Relaxed structures from a DFT study of Mn on Fe's site at the 1/2⟨111⟩ edge dislocation in Fe (Im-3m)

They can include metastable forms and reference structures, such as a clean host or a free molecule. Learned potentials proposed many of the starting structures, and made any amorphous part.

The defect in the dipole's cell (Fe413Mn, net moment 941.1 μB), relaxed in RPBE with the first 233 atoms held:
414
Lattice="28.8571 0 0 0.4601 24.302 -2.3368 0 0 7.0104" pbc="T T T"
Fe 3.03 15.437 -1.166
Fe 10.342 15.411 -1.198
Fe 5.468 15.49 -1.177
Fe 7.91 15.481 -1.188
Fe 2.925 19.487 -1.174
Fe 5.448 19.534 -1.18
Fe 7.968 19.529 -1.183
Fe 10.491 19.472 -1.189
Fe 29.063 23.362 -1.181
Fe 2.821 23.474 -1.182
Fe 5.424 23.541 -1.181
Fe 8.023 23.536 -1.177
Fe 10.628 23.46 -1.176
Fe 2.915 5.142 -0.064
Fe 28.783 9.1 -0.054
Fe 2.311 9.251 -0.061
Fe 26.78 0.944 -0.008
Fe 13.74 0.964 -0.013
Fe 0.549 1.071 -0.01
Fe 11.109 1.099 -0.01
Fe 3.186 1.189 -0.013
Fe 5.828 1.248 -0.012
Fe 8.47 1.211 -0.008
Fe 16.495 4.833 -0.001
Fe 19.018 4.776 -0.006
Fe 21.538 4.771 -0.01
Fe 24.061 4.819 -0.016
Fe 13.961 4.927 0.011
Fe 26.592 4.905 -0.027
Fe 0.289 5.014 -0.045
Fe 11.392 5.044 0.03
Fe 5.758 5.228 -0.026
Fe 8.711 5.183 0.043
Fe 14.227 9.005 0.023
Fe 11.831 9.144 0.037
Fe 9.452 9.302 0.034
Fe 4.689 9.391 -0.038
Fe 7.072 9.419 0.002
Fe 2.25 13.361 -0.005
Fe 4.665 13.447 -0.009
Fe 9.506 13.398 -0.017
Fe 7.088 13.461 -0.014
Fe 2.163 17.444 0.007
Fe 4.634 17.507 -0.006
Fe 7.11 17.518 -0.016
Fe 9.582 17.476 -0.026
Fe 2.012 21.458 -0.012
Fe 4.582 21.529 -0.014
Fe 7.143 21.545 -0.011
Fe 9.708 21.5 -0.01
Fe 3.989 7.301 1.024
Fe 23.175 6.814 1.149
Fe 25.643 6.891 1.134
Fe 28.095 6.998 1.107
Fe 1.65 7.131 1.064
Fe 1.472 11.263 1.141
Fe 3.871 11.389 1.146
Fe 8.722 15.464 1.146
Fe 18.134 2.784 1.157
Fe 20.696 2.759 1.159
Fe 23.259 2.795 1.161
Fe 15.561 2.864 1.159
Fe 25.834 2.881 1.157
Fe 12.964 2.98 1.162
Fe 28.434 2.996 1.153
Fe 2.218 3.128 1.152
Fe 10.323 3.118 1.163
Fe 4.911 3.227 1.159
Fe 7.631 3.224 1.157
Fe 18.226 6.809 1.169
Fe 20.7 6.785 1.16
Fe 15.76 6.883 1.184
Fe 13.311 6.99 1.209
Fe 6.277 7.383 1.156
Fe 11.085 11.263 1.173
Fe 6.279 11.443 1.156
Fe 8.687 11.389 1.167
Fe 3.842 15.461 1.167
Fe 6.282 15.494 1.156
Fe 3.766 19.508 1.161
Fe 6.288 19.538 1.156
Fe 8.808 19.515 1.152
Fe 1.079 23.402 1.155
Fe 11.499 23.423 1.161
Fe 3.69 23.502 1.155
Fe 6.29 23.548 1.157
Fe 8.89 23.518 1.16
Fe 10.902 7.126 1.251
Fe 8.564 7.299 1.29
Fe 14.614 0.921 2.323
Fe 27.654 0.986 2.328
Fe 1.427 1.114 2.326
Fe 11.988 1.054 2.325
Fe 4.066 1.218 2.324
Fe 6.708 1.246 2.328
Fe 9.35 1.18 2.329
Fe 17.337 4.809 2.334
Fe 19.858 4.768 2.329
Fe 22.378 4.782 2.325
Fe 24.903 4.844 2.318
Fe 14.808 4.893 2.343
Fe 27.439 4.939 2.305
Fe 1.152 5.053 2.284
Fe 3.833 5.187 2.271
Fe 6.786 5.226 2.34
Fe 27.182 9.01 2.294
Fe 0.723 9.148 2.278
Fe 3.103 9.303 2.28
Fe 5.483 9.419 2.311
Fe 3.054 13.396 2.331
Fe 7.895 13.448 2.322
Fe 10.309 13.363 2.319
Fe 5.472 13.461 2.327
Fe 2.986 17.47 2.34
Fe 5.46 17.516 2.328
Fe 7.935 17.51 2.319
Fe 10.404 17.451 2.306
Fe 2.87 21.486 2.324
Fe 5.436 21.541 2.324
Fe 7.997 21.536 2.327
Fe 10.565 21.472 2.327
Fe 12.255 5.003 2.36
Fe 9.629 5.136 2.378
Fe 12.627 9.095 2.37
Fe 10.243 9.249 2.376
Fe 7.866 9.39 2.351
Fe 28.905 7.039 3.431
Fe 2.44 7.182 3.382
Fe 4.756 7.35 3.377
Fe 16.42 2.832 3.494
Fe 18.988 2.769 3.494
Fe 21.55 2.764 3.497
Fe 24.116 2.819 3.496
Fe 13.833 2.939 3.498
Fe 26.697 2.917 3.492
Fe 0.451 3.039 3.488
Fe 11.209 3.071 3.5
Fe 3.111 3.171 3.49
Fe 5.817 3.244 3.495
Fe 8.532 3.199 3.496
Fe 19.05 6.795 3.502
Fe 21.525 6.789 3.493
Fe 23.999 6.835 3.481
Fe 16.581 6.854 3.515
Fe 26.463 6.924 3.462
Fe 14.125 6.951 3.536
Fe 11.882 11.214 3.51
Fe 2.27 11.309 3.478
Fe 4.673 11.418 3.485
Fe 7.082 11.437 3.497
Fe 9.487 11.352 3.507
Fe 2.22 15.408 3.512
Fe 9.533 15.44 3.479
Fe 4.654 15.479 3.5
Fe 7.096 15.491 3.49
Fe 2.083 19.462 3.503
Fe 4.607 19.524 3.496
Fe 7.127 19.537 3.492
Fe 9.649 19.496 3.487
Fe 1.951 23.44 3.492
Fe 12.372 23.383 3.498
Fe 4.557 23.525 3.493
Fe 7.157 23.547 3.496
Fe 9.758 23.492 3.498
Fe 11.698 7.077 3.571
Fe 9.333 7.237 3.621
Fe 7.034 7.377 3.561
Fe 28.29 4.976 4.635
Fe 2.024 5.096 4.615
Fe 4.773 5.219 4.62
Fe 27.984 9.053 4.625
Fe 1.518 9.198 4.612
Fe 3.895 9.351 4.624
Fe 25.907 0.903 4.666
Fe 12.864 1.009 4.661
Fe 28.53 1.028 4.664
Fe 10.23 1.141 4.664
Fe 2.307 1.154 4.661
Fe 4.947 1.239 4.66
Fe 7.589 1.234 4.666
Fe 18.177 4.79 4.668
Fe 20.698 4.767 4.664
Fe 23.219 4.798 4.66
Fe 15.652 4.861 4.676
Fe 25.747 4.873 4.651
Fe 13.11 4.964 4.69
Fe 10.52 5.088 4.71
Fe 7.771 5.216 4.704
Fe 13.426 9.048 4.701
Fe 11.036 9.196 4.713
Fe 6.278 9.429 4.661
Fe 8.66 9.35 4.698
Fe 1.448 13.322 4.671
Fe 11.11 13.323 4.654
Fe 3.859 13.425 4.666
Fe 8.701 13.426 4.658
Fe 6.28 13.466 4.662
Fe 3.81 17.491 4.672
Fe 6.285 17.52 4.662
Fe 8.759 17.496 4.652
Fe 1.152 21.425 4.664
Fe 11.425 21.441 4.663
Fe 3.726 21.51 4.661
Fe 6.29 21.546 4.662
Fe 8.852 21.521 4.665
Fe 3.219 7.24 5.703
Fe 17.278 2.805 5.83
Fe 19.842 2.76 5.832
Fe 22.404 2.776 5.834
Fe 24.974 2.848 5.832
Fe 14.699 2.899 5.833
Fe 12.089 3.024 5.836
Fe 27.563 2.955 5.827
Fe 1.332 3.083 5.825
Fe 4.009 3.205 5.829
Fe 6.725 3.243 5.831
Fe 9.43 3.163 5.835
Fe 17.403 6.829 5.847
Fe 19.875 6.787 5.836
Fe 22.351 6.799 5.826
Fe 24.822 6.861 5.813
Fe 27.28 6.96 5.791
Fe 0.853 7.084 5.754
Fe 5.519 7.377 5.761
Fe 0.674 11.216 5.814
Fe 10.287 11.309 5.845
Fe 3.07 11.352 5.816
Fe 5.476 11.437 5.826
Fe 7.885 11.418 5.837
Fe 14.941 6.915 5.864
Fe 12.502 7.032 5.894
Fe 10.112 7.178 5.942
Fe 7.797 7.349 5.946
Fe 19.911 14.88 -1.19
Fe 17.536 15.014 -1.23
Fe 15.154 15.164 -1.227
Fe 0.607 15.337 -1.153
Fe 12.758 15.3 -1.212
Fe 18.254 19.126 -1.226
Fe 21.264 19.06 -1.17
Fe 15.584 19.265 -1.217
Fe 0.396 19.401 -1.163
Fe 13.022 19.378 -1.2
Fe 18.518 23.089 -1.182
Fe 21.158 23.05 -1.177
Fe 23.799 23.115 -1.177
Fe 15.877 23.207 -1.178
Fe 26.437 23.236 -1.181
Fe 13.246 23.34 -1.176
Fe 22.298 14.915 -1.148
Fe 24.669 15.062 -1.126
Fe 27.058 15.209 -1.136
Fe 24.082 19.172 -1.129
Fe 26.7 19.294 -1.146
Fe 19.186 16.952 -0.137
Fe 16.875 17.132 -0.12
Fe 14.481 17.274 -0.073
Fe 16.359 0.844 -0.014
Fe 18.964 0.765 -0.013
Fe 21.561 0.761 -0.008
Fe 24.164 0.832 -0.007
Fe 19.075 8.823 -0.001
Fe 21.518 8.814 -0.013
Fe 16.642 8.893 0.01
Fe 23.956 8.867 -0.025
Fe 26.379 8.969 -0.037
Fe 19.095 12.879 -0.011
Fe 21.508 12.871 -0.01
Fe 16.695 12.998 -0.025
Fe 23.915 12.957 0.004
Fe 14.305 13.141 -0.025
Fe 26.311 13.093 0.006
Fe 28.705 13.234 0.001
Fe 11.911 13.281 -0.021
Fe 28.563 17.346 0.03
Fe 12.042 17.389 -0.043
Fe 20.268 21.037 -0.016
Fe 17.554 21.143 -0.013
Fe 22.982 21.099 -0.008
Fe 25.658 21.227 -0.006
Fe 14.894 21.283 -0.014
Fe 12.286 21.406 -0.012
Fe 28.281 21.352 -0.007
Fe 21.465 16.924 0.084
Fe 23.762 17.074 0.112
Fe 26.134 17.225 0.066
Fe 27.936 11.12 1.145
Fe 18.328 14.961 1.118
Fe 15.95 15.113 1.106
Fe 13.559 15.257 1.12
Fe 11.15 15.378 1.135
Fe 19.2 19.084 1.124
Fe 16.459 19.22 1.113
Fe 13.872 19.342 1.131
Fe 11.332 19.444 1.145
Fe 20.705 10.837 1.159
Fe 18.281 10.874 1.168
Fe 23.128 10.876 1.151
Fe 15.873 10.982 1.168
Fe 25.538 10.985 1.15
Fe 13.476 11.118 1.172
Fe 20.707 14.871 1.159
Fe 23.086 14.962 1.201
Fe 25.465 15.112 1.211
Fe 27.858 15.253 1.195
Fe 1.413 15.374 1.179
Fe 22.23 19.082 1.194
Fe 24.969 19.214 1.204
Fe 27.556 19.332 1.185
Fe 1.24 19.433 1.169
Fe 19.4 23.063 1.153
Fe 22.037 23.059 1.162
Fe 16.757 23.163 1.157
Fe 24.679 23.153 1.159
Fe 14.121 23.297 1.161
Fe 27.314 23.279 1.156
Fe 19.949 16.923 2.236
Fe 17.654 17.075 2.204
Fe 15.285 17.229 2.25
Fe 17.229 0.811 2.322
Fe 19.83 0.755 2.326
Fe 22.427 0.777 2.33
Fe 25.035 0.866 2.329
Fe 19.888 8.813 2.332
Fe 22.331 8.825 2.32
Fe 17.451 8.863 2.344
Fe 24.765 8.898 2.309
Fe 19.904 12.871 2.329
Fe 22.317 12.88 2.329
Fe 17.497 12.955 2.314
Fe 24.717 12.999 2.343
Fe 15.103 13.092 2.311
Fe 27.109 13.141 2.342
Fe 12.71 13.235 2.315
Fe 0.648 13.279 2.336
Fe 12.859 17.353 2.285
Fe 21.164 21.037 2.331
Fe 18.45 21.104 2.323
Fe 23.878 21.137 2.329
Fe 15.774 21.237 2.322
Fe 26.538 21.271 2.331
Fe 13.151 21.367 2.323
Fe 29.147 21.39 2.329
Fe 15.029 8.964 2.355
Fe 24.542 17.13 2.436
Fe 26.938 17.268 2.389
Fe 0.524 17.382 2.357
Fe 22.229 16.953 2.456
Fe 16.745 15.062 3.444
Fe 17.347 19.176 3.446
Fe 21.513 10.842 3.494
Fe 16.675 10.943 3.503
Fe 19.089 10.857 3.501
Fe 23.932 10.91 3.49
Fe 26.338 11.028 3.486
Fe 14.275 11.07 3.507
Fe 28.733 11.167 3.479
Fe 19.116 14.913 3.467
Fe 21.503 14.881 3.509
Fe 23.878 15.014 3.548
Fe 14.358 15.211 3.452
Fe 26.261 15.162 3.543
Fe 11.954 15.341 3.467
Fe 28.66 15.296 3.526
Fe 20.17 19.061 3.488
Fe 23.175 19.123 3.544
Fe 14.727 19.303 3.462
Fe 25.844 19.257 3.533
Fe 12.176 19.412 3.478
Fe 28.406 19.368 3.516
Fe 17.637 23.123 3.493
Fe 20.279 23.051 3.493
Fe 22.919 23.084 3.498
Fe 25.559 23.194 3.494
Fe 14.999 23.251 3.497
Fe 28.19 23.321 3.492
Fe 18.436 17.029 4.525
Fe 25.573 8.931 4.641
Fe 15.901 13.045 4.648
Fe 13.508 13.188 4.65
Fe 16.088 17.185 4.573
Fe 13.669 17.316 4.612
Fe 11.224 17.422 4.637
Fe 18.097 0.784 4.659
Fe 20.695 0.754 4.664
Fe 23.295 0.802 4.667
Fe 15.488 0.881 4.66
Fe 18.262 8.841 4.676
Fe 20.703 8.81 4.665
Fe 23.144 8.844 4.653
Fe 15.835 8.926 4.687
Fe 18.299 12.921 4.654
Fe 20.706 12.861 4.665
Fe 23.113 12.923 4.676
Fe 25.512 13.047 4.68
Fe 27.906 13.188 4.677
Mn 20.707 16.857 4.666
Fe 27.752 17.309 4.713
Fe 1.343 17.415 4.687
Fe 19.358 21.063 4.659
Fe 22.073 21.06 4.667
Fe 16.66 21.188 4.661
Fe 24.772 21.18 4.666
Fe 14.02 21.326 4.659
Fe 27.412 21.312 4.668
Fe 22.98 17.03 4.803
Fe 25.33 17.181 4.753
Fe 19.897 10.841 5.835
Fe 17.478 10.908 5.839
Fe 22.321 10.859 5.828
Fe 24.735 10.946 5.825
Fe 15.074 11.025 5.842
Fe 27.137 11.073 5.82
Fe 12.679 11.166 5.846

The defect in the dipole's cell (Fe413Mn, net moment 941.2 μB), relaxed in RPBE with the first 234 atoms held:
414
Lattice="28.8571 0 0 0.4601 24.302 -2.3368 0 0 7.0104" pbc="T T T"
Fe 3.03 15.437 -1.166
Fe 10.342 15.411 -1.198
Fe 5.468 15.49 -1.177
Fe 7.91 15.481 -1.188
Fe 2.925 19.487 -1.174
Fe 5.448 19.534 -1.18
Fe 7.968 19.529 -1.183
Fe 10.491 19.472 -1.189
Fe 13.246 23.34 -1.177
Fe 29.063 23.362 -1.181
Fe 2.821 23.474 -1.182
Fe 5.424 23.541 -1.181
Fe 8.023 23.536 -1.177
Fe 10.628 23.46 -1.176
Fe 2.915 5.142 -0.064
Fe 28.783 9.1 -0.054
Fe 2.311 9.251 -0.061
Fe 26.78 0.944 -0.008
Fe 13.74 0.964 -0.013
Fe 0.549 1.071 -0.01
Fe 11.109 1.099 -0.01
Fe 3.186 1.189 -0.013
Fe 5.828 1.248 -0.012
Fe 8.47 1.211 -0.008
Fe 16.495 4.833 -0.001
Fe 19.018 4.776 -0.006
Fe 21.538 4.771 -0.01
Fe 24.061 4.819 -0.016
Fe 13.961 4.927 0.011
Fe 26.592 4.905 -0.027
Fe 0.289 5.014 -0.045
Fe 11.392 5.044 0.03
Fe 5.758 5.228 -0.026
Fe 8.711 5.183 0.043
Fe 14.227 9.005 0.023
Fe 11.831 9.144 0.037
Fe 9.452 9.302 0.034
Fe 4.689 9.391 -0.038
Fe 7.072 9.419 0.002
Fe 11.911 13.28 -0.021
Fe 2.25 13.361 -0.005
Fe 4.665 13.447 -0.009
Fe 9.506 13.398 -0.017
Fe 7.088 13.461 -0.014
Fe 4.634 17.507 -0.006
Fe 7.11 17.518 -0.016
Fe 9.582 17.476 -0.026
Fe 12.287 21.405 -0.013
Fe 2.012 21.458 -0.012
Fe 4.582 21.529 -0.014
Fe 7.143 21.545 -0.011
Fe 9.708 21.5 -0.01
Fe 3.989 7.301 1.024
Fe 23.175 6.814 1.149
Fe 25.643 6.891 1.134
Fe 28.095 6.998 1.107
Fe 1.65 7.131 1.064
Fe 1.472 11.263 1.141
Fe 3.871 11.389 1.146
Fe 11.15 15.378 1.134
Fe 8.722 15.464 1.146
Fe 11.333 19.443 1.145
Fe 18.134 2.784 1.157
Fe 20.696 2.759 1.159
Fe 23.259 2.795 1.161
Fe 15.561 2.864 1.159
Fe 25.834 2.881 1.157
Fe 12.964 2.98 1.162
Fe 28.434 2.996 1.153
Fe 2.218 3.128 1.152
Fe 10.323 3.118 1.163
Fe 4.911 3.227 1.159
Fe 7.631 3.224 1.157
Fe 18.226 6.809 1.169
Fe 20.7 6.785 1.16
Fe 15.76 6.883 1.184
Fe 13.311 6.99 1.209
Fe 6.277 7.383 1.156
Fe 11.085 11.263 1.173
Fe 6.279 11.443 1.156
Fe 8.687 11.389 1.167
Fe 3.842 15.461 1.167
Fe 6.282 15.494 1.156
Fe 3.766 19.508 1.161
Fe 6.288 19.538 1.156
Fe 8.808 19.515 1.152
Fe 1.079 23.402 1.155
Fe 11.499 23.423 1.161
Fe 3.69 23.502 1.155
Fe 6.29 23.548 1.157
Fe 8.89 23.518 1.16
Fe 10.902 7.126 1.251
Fe 8.564 7.299 1.29
Fe 14.614 0.921 2.323
Fe 27.654 0.986 2.328
Fe 1.427 1.114 2.326
Fe 11.988 1.054 2.325
Fe 4.066 1.218 2.324
Fe 6.708 1.246 2.328
Fe 9.35 1.18 2.329
Fe 17.337 4.809 2.334
Fe 19.858 4.768 2.329
Fe 22.378 4.782 2.325
Fe 24.903 4.844 2.318
Fe 14.808 4.893 2.343
Fe 27.439 4.939 2.305
Fe 1.152 5.053 2.284
Fe 3.833 5.187 2.271
Fe 6.786 5.226 2.34
Fe 0.723 9.148 2.278
Fe 3.103 9.303 2.28
Fe 5.483 9.419 2.311
Fe 3.054 13.396 2.331
Fe 7.895 13.448 2.322
Fe 10.309 13.363 2.319
Fe 5.472 13.461 2.327
Fe 2.986 17.47 2.34
Fe 5.46 17.516 2.328
Fe 7.935 17.51 2.319
Fe 10.404 17.451 2.306
Fe 2.87 21.486 2.324
Fe 5.436 21.541 2.324
Fe 7.997 21.536 2.327
Fe 10.565 21.472 2.327
Fe 12.255 5.003 2.36
Fe 9.629 5.136 2.378
Fe 15.03 8.964 2.354
Fe 12.627 9.095 2.37
Fe 10.243 9.249 2.376
Fe 7.866 9.39 2.351
Fe 28.905 7.039 3.431
Fe 2.44 7.182 3.382
Fe 4.756 7.35 3.377
Fe 16.42 2.832 3.494
Fe 18.988 2.769 3.494
Fe 21.55 2.764 3.497
Fe 24.116 2.819 3.496
Fe 13.833 2.939 3.498
Fe 26.697 2.917 3.492
Fe 0.451 3.039 3.488
Fe 11.209 3.071 3.5
Fe 3.111 3.171 3.49
Fe 5.817 3.244 3.495
Fe 8.532 3.199 3.496
Fe 19.05 6.795 3.502
Fe 21.525 6.789 3.493
Fe 23.999 6.835 3.481
Fe 16.581 6.854 3.515
Fe 26.463 6.924 3.462
Fe 14.125 6.951 3.536
Fe 11.882 11.214 3.51
Fe 2.27 11.309 3.478
Fe 4.673 11.418 3.485
Fe 7.082 11.437 3.497
Fe 9.487 11.352 3.507
Fe 9.533 15.44 3.479
Fe 4.654 15.479 3.5
Fe 7.096 15.491 3.49
Fe 4.607 19.524 3.496
Fe 7.127 19.537 3.492
Fe 9.649 19.496 3.487
Fe 1.951 23.44 3.492
Fe 12.372 23.383 3.498
Fe 4.557 23.525 3.493
Fe 7.157 23.547 3.496
Fe 9.758 23.492 3.498
Fe 11.698 7.077 3.571
Fe 9.333 7.237 3.621
Fe 7.034 7.377 3.561
Fe 28.29 4.976 4.635
Fe 2.024 5.096 4.615
Fe 4.773 5.219 4.62
Fe 27.984 9.053 4.625
Fe 1.518 9.198 4.612
Fe 3.895 9.351 4.624
Fe 11.225 17.422 4.637
Fe 15.487 0.881 4.66
Fe 12.864 1.009 4.661
Fe 28.53 1.028 4.664
Fe 10.23 1.141 4.664
Fe 2.307 1.154 4.661
Fe 4.947 1.239 4.66
Fe 7.589 1.234 4.666
Fe 18.177 4.79 4.668
Fe 20.698 4.767 4.664
Fe 23.219 4.798 4.66
Fe 15.652 4.861 4.676
Fe 25.747 4.873 4.651
Fe 13.11 4.964 4.69
Fe 10.52 5.088 4.71
Fe 7.771 5.216 4.704
Fe 13.426 9.048 4.701
Fe 11.036 9.196 4.713
Fe 6.278 9.429 4.661
Fe 8.66 9.35 4.698
Fe 11.11 13.323 4.654
Fe 3.859 13.425 4.666
Fe 8.701 13.426 4.658
Fe 6.28 13.466 4.662
Fe 3.81 17.491 4.672
Fe 6.285 17.52 4.662
Fe 8.759 17.496 4.652
Fe 11.425 21.441 4.663
Fe 3.726 21.51 4.661
Fe 6.29 21.546 4.662
Fe 8.852 21.521 4.665
Fe 3.219 7.24 5.703
Fe 17.278 2.805 5.83
Fe 19.842 2.76 5.832
Fe 22.404 2.776 5.834
Fe 24.974 2.848 5.832
Fe 14.699 2.899 5.833
Fe 12.089 3.024 5.836
Fe 27.563 2.955 5.827
Fe 1.332 3.083 5.825
Fe 4.009 3.205 5.829
Fe 6.725 3.243 5.831
Fe 9.43 3.163 5.835
Fe 17.403 6.829 5.847
Fe 19.875 6.787 5.836
Fe 22.351 6.799 5.826
Fe 24.822 6.861 5.813
Fe 27.28 6.96 5.791
Fe 0.853 7.084 5.754
Fe 5.519 7.377 5.761
Fe 12.679 11.165 5.846
Fe 10.287 11.309 5.845
Fe 3.07 11.352 5.816
Fe 5.476 11.437 5.826
Fe 7.885 11.418 5.837
Fe 14.941 6.915 5.864
Fe 12.502 7.032 5.894
Fe 10.112 7.178 5.942
Fe 7.797 7.349 5.946
Fe 19.912 14.886 -1.197
Fe 22.299 14.912 -1.152
Fe 17.54 15.013 -1.228
Fe 15.158 15.165 -1.226
Fe 0.608 15.336 -1.152
Fe 12.758 15.3 -1.212
Fe 18.248 19.132 -1.232
Fe 21.172 19.066 -1.178
Fe 15.586 19.263 -1.219
Fe 0.395 19.402 -1.163
Fe 13.022 19.377 -1.201
Fe 18.513 23.093 -1.182
Fe 21.154 23.052 -1.179
Fe 23.795 23.112 -1.177
Fe 15.875 23.208 -1.178
Fe 26.434 23.235 -1.181
Fe 24.674 15.061 -1.123
Fe 27.062 15.207 -1.135
Fe 24.066 19.162 -1.129
Fe 26.7 19.296 -1.147
Fe 19.22 16.981 -0.14
Fe 16.889 17.138 -0.117
Fe 14.483 17.275 -0.073
Fe 16.358 0.845 -0.013
Fe 18.963 0.766 -0.013
Fe 21.56 0.761 -0.009
Fe 24.163 0.83 -0.007
Fe 19.074 8.824 -0.001
Fe 21.517 8.814 -0.013
Fe 16.642 8.893 0.009
Fe 23.955 8.867 -0.024
Fe 26.379 8.969 -0.038
Fe 19.101 12.892 -0.018
Fe 21.509 12.867 -0.008
Fe 16.699 13.002 -0.026
Fe 23.914 12.959 0.004
Fe 14.307 13.142 -0.026
Fe 26.311 13.092 0.006
Fe 28.706 13.234 0.001
Mn 21.483 16.872 0.047
Fe 28.57 17.347 0.03
Fe 2.166 17.445 0.008
Fe 12.044 17.389 -0.044
Fe 20.252 21.045 -0.019
Fe 17.545 21.146 -0.015
Fe 22.965 21.084 -0.007
Fe 25.651 21.222 -0.008
Fe 14.891 21.283 -0.017
Fe 28.279 21.352 -0.007
Fe 23.771 17.081 0.125
Fe 26.137 17.225 0.066
Fe 25.537 10.984 1.15
Fe 27.936 11.119 1.144
Fe 18.332 14.969 1.112
Fe 15.953 15.116 1.106
Fe 13.561 15.257 1.12
Fe 19.164 19.092 1.117
Fe 16.449 19.224 1.113
Fe 13.871 19.341 1.13
Fe 20.704 10.836 1.159
Fe 18.283 10.88 1.163
Fe 23.127 10.88 1.153
Fe 15.874 10.984 1.166
Fe 13.477 11.118 1.171
Fe 20.709 14.864 1.16
Fe 23.092 14.953 1.198
Fe 25.466 15.11 1.21
Fe 27.86 15.253 1.196
Fe 1.415 15.374 1.18
Fe 22.219 19.069 1.179
Fe 24.962 19.214 1.204
Fe 27.553 19.331 1.185
Fe 1.24 19.434 1.169
Fe 19.395 23.067 1.154
Fe 22.034 23.058 1.16
Fe 24.675 23.149 1.158
Fe 16.754 23.166 1.157
Fe 14.12 23.297 1.16
Fe 27.312 23.278 1.155
Fe 19.963 16.916 2.232
Fe 17.667 17.081 2.201
Fe 17.228 0.813 2.323
Fe 19.829 0.756 2.325
Fe 22.426 0.777 2.329
Fe 25.034 0.865 2.329
Fe 19.888 8.813 2.332
Fe 22.331 8.825 2.32
Fe 17.451 8.865 2.342
Fe 24.765 8.896 2.308
Fe 27.183 9.009 2.294
Fe 19.898 12.86 2.329
Fe 22.312 12.889 2.329
Fe 17.495 12.957 2.312
Fe 24.716 12.997 2.342
Fe 15.103 13.094 2.31
Fe 27.11 13.139 2.342
Fe 12.71 13.236 2.314
Fe 0.648 13.279 2.335
Fe 15.291 17.231 2.25
Fe 12.861 17.353 2.285
Fe 21.164 21.034 2.317
Fe 18.441 21.108 2.323
Fe 23.87 21.132 2.329
Fe 15.768 21.239 2.321
Fe 26.532 21.269 2.33
Fe 13.15 21.367 2.323
Fe 29.145 21.39 2.328
Fe 24.552 17.125 2.437
Fe 26.944 17.267 2.391
Fe 0.525 17.383 2.359
Fe 22.241 16.952 2.458
Fe 16.747 15.064 3.441
Fe 17.336 19.177 3.444
Fe 21.512 10.842 3.494
Fe 16.675 10.944 3.503
Fe 19.087 10.853 3.503
Fe 23.933 10.904 3.486
Fe 26.339 11.026 3.485
Fe 14.275 11.071 3.506
Fe 28.734 11.167 3.48
Fe 19.124 14.923 3.462
Fe 21.506 14.879 3.508
Fe 23.882 15.005 3.544
Fe 14.36 15.212 3.452
Fe 26.263 15.159 3.545
Fe 11.956 15.34 3.467
Fe 28.662 15.296 3.527
Fe 2.222 15.407 3.512
Fe 20.146 19.068 3.475
Fe 23.143 19.114 3.537
Fe 14.724 19.303 3.461
Fe 25.834 19.254 3.535
Fe 12.176 19.412 3.478
Fe 28.404 19.368 3.516
Fe 2.083 19.462 3.503
Fe 17.633 23.127 3.493
Fe 20.277 23.052 3.49
Fe 22.914 23.081 3.497
Fe 25.555 23.191 3.494
Fe 14.996 23.253 3.496
Fe 28.188 23.321 3.492
Fe 18.432 17.019 4.533
Fe 25.573 8.931 4.641
Fe 15.901 13.046 4.646
Fe 13.509 13.189 4.65
Fe 20.719 16.912 4.625
Fe 16.086 17.183 4.572
Fe 13.675 17.315 4.612
Fe 18.096 0.786 4.66
Fe 20.695 0.754 4.664
Fe 23.294 0.801 4.666
Fe 25.906 0.903 4.666
Fe 18.262 8.84 4.677
Fe 20.702 8.81 4.665
Fe 23.144 8.842 4.653
Fe 15.835 8.927 4.687
Fe 18.298 12.92 4.653
Fe 20.708 12.864 4.668
Fe 23.12 12.908 4.669
Fe 25.517 13.042 4.68
Fe 27.909 13.187 4.677
Fe 1.449 13.322 4.67
Fe 27.752 17.309 4.715
Fe 1.345 17.415 4.688
Fe 19.343 21.079 4.659
Fe 22.061 21.059 4.663
Fe 16.654 21.193 4.658
Fe 24.761 21.176 4.665
Fe 14.019 21.326 4.658
Fe 27.408 21.311 4.666
Fe 1.151 21.426 4.663
Fe 23.006 17.003 4.808
Fe 25.34 17.177 4.759
Fe 19.896 10.844 5.836
Fe 17.478 10.909 5.838
Fe 22.32 10.855 5.829
Fe 24.735 10.944 5.825
Fe 15.074 11.026 5.842
Fe 27.137 11.072 5.82
Fe 0.674 11.215 5.815
